Relaxed structures: Fm-3m SnTe(110) on I4/mmm Pr2O2Te(103)

4 cells of SnTe(110) on 3 of Pr2O2Te(103), with [1-11] along [3-3-1]; the film is strained by −0.5% and −3.5% in the plane and +0.7% along its normal. The learned potential PET-MAD placed the film on the substrate, for up to three pairs of terminations. DFT then relaxed up to 6 Å on each side of the interface, with the rest of the substrate held and the rest of the film rigid, and the same atoms of each slab alone.

The interface (42 O, 42 Pr, 40 Sn and 61 Te atoms), relaxed in r2SCAN+rVV10:
185
Lattice="-6.1176 -8.9149 0 6.1176 -8.9149 0 0 0 56" pbc="T T F"
O -2.038 -13.821 7.006
O 2.041 -13.821 7.006
O 0.002 -4.906 7.006
Pr -0.005 -12.95 7.717
Te -2.046 -9.979 7.689
Te 2.033 -9.979 7.689
Pr -4.081 -7.173 7.699
Pr -0.002 -7.173 7.699
Pr 4.076 -7.173 7.699
Pr -2.044 -4.035 7.717
Pr 2.034 -4.035 7.717
Te -0.006 -1.065 7.689
O -0.001 -15.18 8.453
O -2.04 -6.265 8.453
O 2.039 -6.265 8.453
O -4.078 -7.605 9.966
O 0.001 -7.605 9.966
O 4.079 -7.605 9.966
Pr -4.081 -9.913 10.584
Pr -0.002 -9.913 10.584
Pr 4.076 -9.913 10.584
Te -2.039 -12.779 10.654
Te 2.039 -12.779 10.654
Te 0 -3.864 10.654
Pr -0.001 -15.664 10.809
Pr -2.04 -6.749 10.809
Pr 2.038 -6.749 10.809
O -2.039 -9.01 11.439
O 2.039 -9.01 11.439
O 0 -0.095 11.439
O -4.078 -10.393 12.939
O 0 -10.393 12.939
O 4.078 -10.393 12.939
Pr 0 -12.651 13.612
Pr -2.039 -3.736 13.612
Pr 2.039 -3.736 13.612
Te -4.078 -6.635 13.681
Te 0 -6.635 13.681
Te 4.078 -6.635 13.681
Pr -2.039 -9.534 13.75
Pr 2.039 -9.534 13.75
Pr 0 -0.619 13.75
O -2.039 -11.792 14.423
O 2.039 -11.792 14.423
O 0 -2.877 14.423
O 0 -13.191 15.906
O -2.039 -4.277 15.906
O 2.039 -4.277 15.906
Pr 0 -15.45 16.579
Te -4.078 -9.434 16.648
Te 0 -9.434 16.648
Te 4.078 -9.434 16.648
Pr -2.039 -6.535 16.579
Pr 2.039 -6.535 16.579
Pr -2.039 -12.332 16.716
Pr 2.039 -12.332 16.716
Pr 0 -3.417 16.716
O -2.039 -14.591 17.389
O 2.039 -14.591 17.389
O 0 -5.676 17.389
O 0 -15.99 18.872
O -2.039 -7.075 18.872
O 2.039 -7.075 18.872
Pr -2.039 -9.334 19.545
Pr 2.039 -9.334 19.545
Pr 0 -0.419 19.545
Te 0 -12.232 19.614
Te -2.039 -3.317 19.614
Te 2.039 -3.317 19.614
Pr -4.078 -6.216 19.683
Pr 0 -6.216 19.683
Pr 4.078 -6.216 19.683
O -4.078 -8.475 20.356
O 0 -8.475 20.356
O 4.078 -8.475 20.356
O 2.046 -9.9 21.82
O 0.008 -0.983 21.825
O -2.033 -9.849 21.873
Pr -2.026 -12.105 22.489
Pr 2.046 -12.146 22.511
Pr 0.013 -3.228 22.517
Te 0.018 -15.004 22.57
Te 2.03 -6.073 22.559
Pr -4.1 -9.003 22.667
Pr 0.037 -9.005 22.668
Pr 4.084 -9.031 22.67
Te -2.031 -6.157 22.714
O -4.08 -11.267 23.319
O 0.027 -11.27 23.322
O 4.088 -11.316 23.325
O -2.017 -12.573 24.791
O 2.081 -12.704 24.858
O -0.015 -3.776 24.874
Pr -2.009 -14.883 25.35
Te 2.112 -8.896 25.418
Pr 1.922 -14.938 25.544
Te 6.094 -8.916 25.469
Pr 0.177 -6.022 25.51
Pr -4.056 -11.769 25.609
Pr 0.026 -11.766 25.617
Pr 4.079 -11.811 25.601
Te -1.989 -8.891 25.881
O -0.05 -14.029 26.179
O 2.135 -5.115 26.154
O -2.01 -5.298 26.544
Sn -1.921 -6.676 28.222
Te 1.366 -11.374 28.713
Sn 4.233 -6.87 28.709
Te 1.279 -15.79 28.784
Sn -1.752 -11.355 28.827
Te 1.234 -6.885 28.819
Te 1.325 -2.441 28.836
Sn 4.433 -11.214 28.955
Te -1.739 -13.641 30.8
Sn 1.329 -13.562 30.766
Te -1.724 -9.21 30.791
Sn -4.74 -9.062 30.837
Sn 1.278 -9.095 30.787
Te 4.392 -8.978 30.8
Sn 1.294 -4.703 30.828
Te -1.738 -4.535 30.828
Sn -1.743 -11.278 33.148
Te 1.358 -15.797 33.197
Sn 4.37 -11.378 33.202
Te 1.34 -11.338 33.232
Sn -1.711 -6.873 33.244
Te 1.345 -6.907 33.201
Te 1.339 -2.42 33.233
Sn 4.411 -6.839 33.303
Te -1.708 -13.564 35.375
Sn 1.351 -13.564 35.375
Sn -4.767 -9.107 35.375
Te -1.708 -9.107 35.375
Sn 1.351 -9.107 35.375
Te 4.41 -9.107 35.375
Te -1.708 -4.649 35.375
Sn 1.351 -4.649 35.375
Te 1.351 -15.793 37.632
Sn -1.708 -11.336 37.632
Te 1.351 -11.336 37.632
Sn 4.41 -11.336 37.632
Sn -1.708 -6.878 37.632
Te 1.351 -6.878 37.632
Sn 4.41 -6.878 37.632
Te 1.351 -2.421 37.632
Te -1.708 -13.564 39.889
Sn 1.351 -13.564 39.889
Sn -4.767 -9.107 39.889
Te -1.708 -9.107 39.889
Sn 1.351 -9.107 39.889
Te 4.41 -9.107 39.889
Te -1.708 -4.649 39.889
Sn 1.351 -4.649 39.889
Te 1.351 -15.793 42.146
Sn -1.708 -11.336 42.146
Te 1.351 -11.336 42.146
Sn 4.41 -11.336 42.146
Sn -1.708 -6.878 42.146
Te 1.351 -6.878 42.146
Sn 4.41 -6.878 42.146
Te 1.351 -2.421 42.146
Te -1.708 -13.564 44.403
Sn 1.351 -13.564 44.403
Sn -4.767 -9.107 44.403
Te -1.708 -9.107 44.403
Sn 1.351 -9.107 44.403
Te 4.41 -9.107 44.403
Te -1.708 -4.649 44.403
Sn 1.351 -4.649 44.403
Te 1.35 -15.795 46.756
Te 1.351 -11.337 46.756
Te 1.351 -6.88 46.756
Te 1.351 -2.422 46.756
Sn -1.714 -11.329 46.864
Sn 4.404 -11.329 46.864
Sn -1.714 -6.872 46.864
Sn 4.404 -6.872 46.864
Sn 1.344 -13.565 48.798
Sn -4.773 -9.108 48.798
Sn 1.344 -9.108 48.798
Sn 1.344 -4.651 48.798
Te -1.709 -13.559 48.905
Te -1.709 -9.102 48.905
Te 4.409 -9.102 48.905
Te -1.709 -4.644 48.905

The strained slab of Fm-3m SnTe(110) alone (40 Sn and 40 Te atoms), relaxed in r2SCAN+rVV10:
80
Lattice="-6.1176 -8.9149 0 6.1176 -8.9149 0 0 0 33.6" pbc="T T F"
Te 1.371 -15.767 6.698
Te 1.377 -11.31 6.698
Te 1.372 -6.852 6.698
Te 1.377 -2.395 6.698
Sn -1.752 -11.312 6.886
Sn 4.365 -11.313 6.886
Sn -1.768 -6.856 6.884
Sn 4.35 -6.855 6.885
Sn 1.361 -13.538 8.714
Sn -4.758 -9.082 8.714
Sn 1.361 -9.082 8.714
Sn 1.361 -4.623 8.714
Te -1.681 -13.541 8.877
Te -1.681 -9.083 8.877
Te 4.437 -9.084 8.878
Te -1.681 -4.627 8.877
Te 1.381 -15.77 11.204
Te 1.379 -11.312 11.204
Te 1.381 -6.855 11.204
Te 1.379 -2.398 11.204
Sn -1.714 -11.313 11.275
Sn 4.404 -11.313 11.275
Sn -1.706 -6.856 11.276
Sn 4.412 -6.856 11.275
Te -1.689 -13.542 13.387
Sn 1.37 -13.542 13.387
Sn -4.748 -9.085 13.387
Te -1.689 -9.085 13.387
Sn 1.37 -9.085 13.387
Te 4.428 -9.085 13.387
Te -1.689 -4.627 13.387
Sn 1.37 -4.627 13.387
Te 1.37 -15.771 15.644
Sn -1.689 -11.313 15.644
Te 1.37 -11.313 15.644
Sn 4.428 -11.313 15.644
Sn -1.689 -6.856 15.644
Te 1.37 -6.856 15.644
Sn 4.428 -6.856 15.644
Te 1.37 -2.398 15.644
Te -1.689 -13.542 17.901
Sn 1.37 -13.542 17.901
Sn -4.748 -9.085 17.901
Te -1.689 -9.085 17.901
Sn 1.37 -9.085 17.901
Te 4.428 -9.085 17.901
Te -1.689 -4.627 17.901
Sn 1.37 -4.627 17.901
Te 1.37 -15.771 20.158
Sn -1.689 -11.313 20.158
Te 1.37 -11.313 20.158
Sn 4.428 -11.313 20.158
Sn -1.689 -6.856 20.158
Te 1.37 -6.856 20.158
Sn 4.428 -6.856 20.158
Te 1.37 -2.398 20.158
Te -1.689 -13.542 22.415
Sn 1.37 -13.542 22.415
Sn -4.748 -9.085 22.415
Te -1.689 -9.085 22.415
Sn 1.37 -9.085 22.415
Te 4.428 -9.085 22.415
Te -1.689 -4.627 22.415
Sn 1.37 -4.627 22.415
Te 1.369 -15.772 24.768
Te 1.369 -11.315 24.768
Te 1.369 -6.857 24.768
Te 1.369 -2.4 24.768
Sn -1.695 -11.307 24.877
Sn 4.423 -11.307 24.877
Sn -1.695 -6.849 24.877
Sn 4.423 -6.849 24.877
Sn 1.363 -13.543 26.811
Sn -4.755 -9.086 26.811
Sn 1.363 -9.086 26.811
Sn 1.363 -4.628 26.811
Te -1.69 -13.537 26.917
Te -1.69 -9.079 26.917
Te 4.428 -9.079 26.917
Te -1.69 -4.622 26.917
